Relaxed crystal structures

Ti5Si2N3 (R-3m), relaxed in r2SCAN:
{"group": "R-3m", "cell": {"a": 2.97, "c": 45.805}, "sites": [["Si", "6c", 0, 0, 0.0969], ["Ti", "3a", 0, 0, 0], ["Ti", "6c", 0, 0, 0.1926], ["Ti", "6c", 0, 0, 0.2804], ["N", "3b", 0, 0, 0.5], ["N", "6c", 0, 0, 0.3601]]}

Zn2Ti5N3 (R-3m), relaxed in r2SCAN:
{"group": "R-3m", "cell": {"a": 3.016, "c": 46.965}, "sites": [["Zn", "6c", 0, 0, 0.096], ["Ti", "3a", 0, 0, 0], ["Ti", "6c", 0, 0, 0.1906], ["Ti", "6c", 0, 0, 0.2843], ["N", "3b", 0, 0, 0.5], ["N", "6c", 0, 0, 0.3601]]}

In2Zr5N3 (R-3m), relaxed in r2SCAN:
{"group": "R-3m", "cell": {"a": 3.27, "c": 52.943}, "sites": [["Zr", "3a", 0, 0, 0], ["Zr", "6c", 0, 0, 0.1904], ["Zr", "6c", 0, 0, 0.2842], ["In", "6c", 0, 0, 0.0958], ["N", "3b", 0, 0, 0.5], ["N", "6c", 0, 0, 0.3579]]}
